Relaxed structures from a DFT study of these cases:
- interstitial Cl in Al3Sc (Pm-3m)
- a neutral Al vacancy in Al3Sc (Pm-3m)
- Cl trapped at a vacancy of Al in Al3Sc (Pm-3m)
- a neutral Sc vacancy in Al3Sc (Pm-3m)
- Cl trapped at a vacancy of Sc in Al3Sc (Pm-3m)
- Cl migration by the interstitial mechanism in Al3Sc (Pm-3m)

They can include metastable forms, forms that only their symmetry keeps from distorting, and reference structures, such as a clean host or a free molecule. Many lattices were held, and may come from another functional. Learned potentials proposed many of the starting structures, and made any amorphous part.

A free molecule (2 Cl atoms), relaxed in r2SCAN:
2
pbc="F F F"
Cl 0 0 0.994
Cl 0 0 -0.994

A free molecule (2 Cl atoms), relaxed in PBEsol:
2
pbc="F F F"
Cl 0 0 0.993
Cl 0 0 -0.993

A free molecule (1 Cl and 1 H atoms), relaxed in r2SCAN:
2
pbc="F F F"
Cl 0 0 0.639
H 0 0 -0.639

A free molecule (1 Cl and 1 H atoms), relaxed in PBEsol:
2
pbc="F F F"
Cl 0 0 0.645
H 0 0 -0.645

A supercell (81 Al, 1 Cl and 27 Sc atoms), relaxed in r2SCAN:
109
Lattice="12.2605 0 0 0 12.2605 0 0 0 12.2605" pbc="T T T"
Sc 4.079 0.007 0.007
Al 6.137 2.041 0.004
Al 2.046 10.21 0.004
Al 6.126 10.222 0.006
Al 11.72 1.904 1.902
Al 2.183 4.63 1.9
Al 6.137 0.003 2.041
Al 4.157 2.032 2.031
Al 8.216 2.037 2.037
Al 6.161 4.079 2.037
Al 10.197 4.125 2.03
Al 8.159 6.142 2.039
Al 4.242 6.198 2.049
Al 12.222 6.151 2.031
Al 2.05 8.131 2.037
Al 6.146 8.203 2.04
Al 10.206 8.189 2.039
Al 0.008 10.187 2.037
Al 4.084 10.211 2.041
Al 8.145 10.201 2.04
Al 10.15 12.106 2.048
Al 2.055 12.19 2.032
Cl 1.335 2.754 2.759
Al 6.161 2.037 4.079
Al 10.197 2.03 4.124
Sc 4.147 4.104 4.105
Sc 8.18 4.095 4.096
Al 6.148 6.134 4.109
Al 2.056 6.151 4.125
Al 10.191 6.157 4.103
Sc 4.104 8.18 4.099
Sc 8.171 8.177 4.09
Sc 12.252 8.168 4.096
Al 2.051 10.186 4.079
Al 6.136 10.211 4.093
Al 10.213 10.2 4.109
Sc 4.104 12.243 4.103
Sc 8.168 12.244 4.099
Sc 12.244 12.2 4.105
Sc 12.18 4.166 4.167
Al 2.184 1.902 4.638
Al 8.159 2.039 6.142
Al 6.148 4.109 6.134
Al 4.101 6.138 6.138
Al 8.174 6.144 6.144
Al 2.048 8.188 6.142
Al 6.139 8.172 6.139
Al 10.203 8.174 6.144
Al 4.104 10.204 6.143
Al 8.175 10.208 6.139
Al 12.237 10.2 6.135
Al 6.144 12.243 6.143
Al 10.21 12.246 6.138
Al 4.245 2.049 6.199
Al 12.221 2.031 6.153
Al 2.056 4.126 6.152
Al 10.191 4.103 6.157
Al 12.244 6.157 6.157
Al 2.039 12.102 6.2
Al 2.05 2.037 8.131
Al 6.147 2.04 8.204
Al 10.206 2.039 8.189
Sc 4.104 4.099 8.181
Sc 8.171 4.09 8.177
Sc 12.252 4.096 8.169
Al 2.048 6.142 8.189
Al 6.139 6.139 8.172
Al 10.203 6.144 8.174
Sc 4.091 8.174 8.174
Sc 8.167 8.181 8.181
Sc 12.257 8.177 8.177
Al 2.047 10.201 8.204
Al 6.132 10.216 8.177
Al 10.208 10.208 8.172
Sc 4.101 12.246 8.184
Sc 12.249 12.244 8.181
Sc 8.174 12.256 8.174
Al 2.046 0.004 10.211
Al 6.126 0.005 10.222
Al 0.008 2.037 10.187
Al 4.083 2.041 10.211
Al 8.145 2.04 10.202
Al 2.051 4.079 10.186
Al 6.136 4.093 10.212
Al 10.213 4.109 10.2
Al 4.104 6.143 10.204
Al 8.175 6.139 10.208
Al 12.237 6.135 10.2
Al 2.047 8.203 10.201
Al 6.132 8.177 10.216
Al 10.208 8.172 10.208
Al 4.081 10.222 10.222
Al 8.17 10.216 10.216
Al 12.255 10.211 10.212
Al 10.204 12.244 10.204
Al 10.149 2.048 12.105
Al 2.039 6.2 12.103
Al 2.054 2.033 12.192
Sc 4.104 4.103 12.244
Sc 8.168 4.099 12.245
Sc 12.243 4.105 12.199
Al 6.144 6.143 12.244
Al 10.21 6.138 12.246
Sc 4.102 8.184 12.247
Sc 12.249 8.18 12.245
Al 10.204 10.204 12.244
Sc 8.164 12.246 12.247
Sc 12.245 12.243 12.243
Sc 8.174 8.174 12.256

A supercell (81 Al, 1 Cl and 27 Sc atoms), relaxed in r2SCAN:
109
Lattice="12.2605 0 0 0 12.2605 0 0 0 12.2605" pbc="T T T"
Al 10.174 2.045 0.018
Al 2.024 6.14 0.006
Al 2.024 10.21 0.004
Cl 2.76 2.031 1.011
Al 10.204 0.002 2.031
Al 8.134 2.045 2.043
Al 12.197 2.045 2.045
Al 10.203 4.088 2.032
Al 6.16 4.165 2.03
Al 4.084 6.138 2.042
Al 8.185 6.144 2.033
Al 12.212 6.154 2.04
Al 2.024 8.176 2.049
Al 6.126 8.174 2.034
Al 10.206 8.175 2.032
Al 4.085 10.212 2.043
Al 8.185 10.205 2.032
Al 12.211 10.196 2.039
Al 6.16 12.186 2.03
Al 1.974 4.308 2.142
Al 1.975 12.038 2.144
Al 4.618 2.046 2.266
Sc 12.252 0.006 4.078
Al 2.069 2.044 4.058
Al 10.21 2.045 4.064
Sc 4.11 4.107 4.116
Sc 8.181 4.107 4.085
Sc 12.252 4.082 4.079
Al 6.138 6.144 4.08
Al 10.212 6.136 4.073
Al 2.027 6.163 4.122
Sc 4.09 8.175 4.081
Sc 8.172 8.175 4.069
Sc 12.233 8.175 4.091
Al 2.028 10.186 4.124
Al 6.139 10.205 4.079
Al 10.212 10.213 4.073
Sc 4.111 12.243 4.117
Sc 8.181 12.243 4.085
Al 6.223 2.045 4.265
Al 2.038 0.013 6.121
Al 0.014 2.044 6.113
Al 4.069 2.045 6.136
Al 8.204 2.045 6.131
Al 2.037 4.076 6.121
Al 6.143 4.116 6.134
Al 10.211 4.091 6.115
Al 4.093 6.144 6.121
Al 8.169 6.14 6.12
Al 12.249 6.134 6.115
Al 2.034 8.174 6.117
Al 6.132 8.175 6.122
Al 10.207 8.175 6.118
Al 4.094 10.205 6.121
Al 8.169 10.209 6.12
Al 12.249 10.215 6.115
Al 6.144 12.233 6.134
Al 10.211 12.259 6.114
Al 6.149 2.045 8.12
Al 10.171 2.045 8.089
Sc 4.101 4.115 8.133
Sc 12.24 4.1 8.148
Al 2.034 6.161 8.114
Al 2.035 10.189 8.114
Sc 4.102 12.234 8.132
Sc 12.24 12.249 8.148
Al 2.038 2.044 8.208
Sc 8.161 4.099 8.163
Al 6.13 6.144 8.164
Al 10.204 6.139 8.158
Sc 4.083 8.175 8.162
Sc 8.165 8.175 8.164
Sc 12.25 8.175 8.157
Al 6.131 10.204 8.163
Al 10.204 10.21 8.158
Sc 8.161 12.251 8.162
Al 4.229 2.043 10.111
Al 11.919 2.045 10.107
Al 2.05 4.308 10.132
Al 2.051 12.044 10.131
Al 8.179 2.045 10.198
Al 6.128 4.112 10.206
Al 10.177 4.134 10.195
Al 4.102 6.144 10.21
Al 8.158 6.147 10.203
Al 12.229 6.15 10.194
Al 2.032 8.174 10.2
Al 6.126 8.174 10.207
Al 10.197 8.175 10.203
Al 4.103 10.203 10.208
Al 8.158 10.202 10.202
Al 12.231 10.2 10.194
Al 6.13 12.235 10.204
Al 10.178 12.216 10.195
Al 1.881 2.046 11.24
Sc 4.068 0.011 12.24
Sc 12.23 0.005 12.205
Al 6.173 2.044 12.236
Sc 4.062 4.07 12.243
Sc 8.172 4.106 12.244
Sc 12.228 4.087 12.206
Al 6.111 6.13 12.245
Al 10.206 6.136 12.238
Sc 8.162 8.175 12.249
Sc 12.246 8.175 12.245
Al 6.113 10.218 12.245
Al 10.206 10.215 12.237
Sc 8.172 12.244 12.244
Sc 4.074 8.175 12.257

A supercell (80 Al, 1 Cl and 27 Sc atoms), relaxed in r2SCAN:
108
Lattice="12.2605 0 0 0 12.2605 0 0 0 12.2605" pbc="T T T"
Sc 0.029 0.025 0.006
Sc 4.06 0.027 0.005
Sc 8.175 0.007 0.004
Al 6.105 2.044 0.009
Al 10.243 2.044 0.008
Sc 0.021 4.064 0.003
Sc 4.065 4.061 0.005
Sc 8.175 4.079 0.004
Al 2.043 6.102 0.009
Al 6.129 6.129 0.008
Al 10.218 6.13 0.007
Sc 0.007 8.173 0.004
Sc 4.079 8.173 0.004
Sc 8.174 8.175 0.007
Al 2.044 10.24 0.009
Al 6.129 10.219 0.007
Al 10.22 10.22 0.007
Al 6.127 4.093 2.049
Al 10.221 4.093 2.049
Al 4.092 6.125 2.049
Al 8.174 6.128 2.045
Al 12.255 6.125 2.049
Al 6.128 8.173 2.045
Al 10.22 8.173 2.045
Al 4.094 10.22 2.049
Al 8.174 10.22 2.045
Al 12.254 10.22 2.049
Al 6.127 12.254 2.049
Al 10.222 12.255 2.049
Al 4.128 2.045 2.112
Al 8.174 2.043 2.051
Al 12.22 2.046 2.11
Al 2.045 4.123 2.106
Al 2.043 8.174 2.051
Al 2.045 12.212 2.114
Al 2.044 2.044 4.1
Al 6.131 2.044 4.088
Al 10.217 2.044 4.088
Sc 4.09 4.09 4.112
Sc 8.174 4.089 4.092
Sc 12.257 4.09 4.113
Al 2.044 6.13 4.087
Al 6.131 6.13 4.084
Al 10.217 6.13 4.083
Sc 4.089 8.173 4.092
Sc 8.174 8.175 4.08
Sc 12.259 8.173 4.092
Al 2.044 10.216 4.09
Al 6.13 10.217 4.084
Al 10.218 10.217 4.084
Sc 4.09 12.257 4.112
Sc 8.175 12.259 4.092
Sc 12.258 12.257 4.112
Al 2.044 0.007 6.145
Al 6.131 -0.001 6.133
Al 10.217 -0.001 6.133
Al 0.006 2.044 6.144
Al 4.081 2.044 6.145
Al 8.174 2.044 6.128
Al 2.044 4.082 6.145
Al 6.131 4.087 6.133
Al 10.217 4.088 6.133
Al 0 6.131 6.133
Al 4.088 6.131 6.133
Al 8.174 6.133 6.131
Al 2.044 8.173 6.128
Al 6.133 8.174 6.131
Al 10.215 8.174 6.131
Al 0 10.217 6.133
Al 4.088 10.217 6.133
Al 8.174 10.215 6.131
Al 2.044 2.044 8.221
Al 6.152 2.044 8.155
Al 10.197 2.044 8.156
Sc 4.093 4.093 8.175
Sc 8.174 4.097 8.169
Sc 12.255 4.093 8.175
Al 6.134 6.134 8.18
Al 10.214 6.134 8.18
Al 2.044 6.151 8.158
Sc 4.097 8.174 8.169
Sc 8.174 8.175 8.182
Sc 12.251 8.175 8.169
Al 2.044 10.195 8.153
Al 6.134 10.214 8.18
Al 10.214 10.214 8.18
Sc 4.093 12.255 8.175
Sc 8.175 12.251 8.169
Sc 12.256 12.256 8.175
Al 4.214 2.046 10.12
Al 12.138 2.044 10.12
Al 2.044 4.209 10.125
Al 2.043 12.134 10.118
Al 8.174 2.044 10.213
Al 6.142 4.103 10.219
Al 10.206 4.103 10.219
Al 4.102 6.141 10.22
Al 8.174 6.133 10.222
Al 12.246 6.141 10.219
Al 2.043 8.175 10.213
Al 6.133 8.173 10.223
Al 10.215 8.174 10.222
Al 4.103 10.207 10.22
Al 8.174 10.216 10.222
Al 12.245 10.207 10.22
Al 6.14 12.245 10.22
Al 10.208 12.245 10.22
Cl 2.048 1.988 11.886

A supercell (81 Al, 1 Cl and 26 Sc atoms), relaxed in r2SCAN:
108
Lattice="12.2605 0 0 0 12.2605 0 0 0 12.2605" pbc="T T T"
Cl 0.001 0.004 0.001
Sc 4.122 -0.001 0
Sc 8.137 -0.001 0
Al 2.019 2.018 0
Al 10.241 2.015 0.002
Al 6.13 2.051 0
Sc 0 4.121 0
Sc 4.104 4.103 0
Sc 8.157 4.103 -0.001
Al 2.052 6.129 -0.001
Al 6.131 6.13 -0.001
Al 10.209 6.129 0
Sc 0 8.136 -0.001
Sc 4.104 8.156 -0.001
Sc 8.157 8.156 -0.001
Al 2.015 10.242 0
Al 6.13 10.208 0
Al 10.246 10.245 -0.001
Al 2.018 -0.001 2.016
Al 10.245 -0.001 2.014
Al 0.001 2.016 2.017
Al 4.082 2.034 2.035
Al 8.178 2.033 2.035
Al 2.035 4.081 2.034
Al 6.13 4.08 2.048
Al 10.225 4.08 2.034
Al 4.081 6.13 2.047
Al 8.18 6.129 2.047
Al 2.035 8.179 2.034
Al 6.13 8.179 2.047
Al 10.226 8.179 2.033
Al -0.001 10.243 2.014
Al 4.081 10.225 2.034
Al 8.18 10.225 2.033
Al -0.001 6.129 2.051
Al 6.13 12.258 2.051
Sc 0 -0.001 4.121
Al 2.035 2.033 4.081
Al 6.13 2.046 4.081
Al 10.226 2.033 4.08
Sc 0 4.102 4.103
Sc 4.082 4.081 4.082
Sc 8.178 4.081 4.082
Al 2.048 6.13 4.081
Al 6.13 6.13 4.09
Al 10.212 6.129 4.08
Sc 0 8.156 4.103
Sc 4.082 8.177 4.082
Sc 8.179 8.178 4.081
Al 2.034 10.225 4.08
Al 6.13 10.211 4.08
Al 10.226 10.226 4.079
Sc 4.104 12.259 4.103
Sc 8.157 12.259 4.103
Al 4.081 2.046 6.13
Al 8.18 2.046 6.13
Al 0 2.05 6.13
Al 2.048 4.08 6.13
Al 6.13 4.089 6.13
Al 10.213 4.08 6.13
Al 0 6.129 6.13
Al 4.09 6.129 6.13
Al 8.171 6.13 6.13
Al 2.048 8.179 6.13
Al 6.131 8.17 6.13
Al 10.213 8.179 6.13
Al 0 10.209 6.13
Al 4.081 10.212 6.13
Al 8.18 10.211 6.13
Al 2.051 12.259 6.13
Al 6.13 12.259 6.13
Al 10.21 12.259 6.13
Sc 0 -0.001 8.139
Al 2.035 2.033 8.179
Al 6.13 2.047 8.179
Al 10.226 2.033 8.18
Sc 0 4.102 8.157
Sc 4.082 4.081 8.178
Sc 8.178 4.081 8.178
Al 2.048 6.129 8.179
Al 6.13 6.129 8.17
Al 10.213 6.129 8.18
Sc 0 8.156 8.156
Sc 4.082 8.177 8.178
Sc 8.178 8.177 8.178
Al 2.034 10.225 8.179
Al 6.13 10.212 8.18
Al 10.226 10.226 8.181
Sc 4.103 12.259 8.157
Sc 8.157 12.259 8.156
Al 2.017 0.001 10.245
Al 10.243 0.001 10.245
Al 0.001 2.015 10.243
Al 4.083 2.034 10.225
Al 8.178 2.034 10.226
Al 2.035 4.082 10.226
Al 6.131 4.081 10.212
Al 10.225 4.08 10.226
Al 0 6.129 10.209
Al 4.081 6.13 10.212
Al 8.18 6.13 10.213
Al 2.034 8.178 10.226
Al 6.131 8.179 10.212
Al 10.226 8.18 10.226
Al 0.003 10.243 10.245
Al 4.081 10.224 10.226
Al 8.181 10.225 10.226
Al 6.13 12.259 10.208
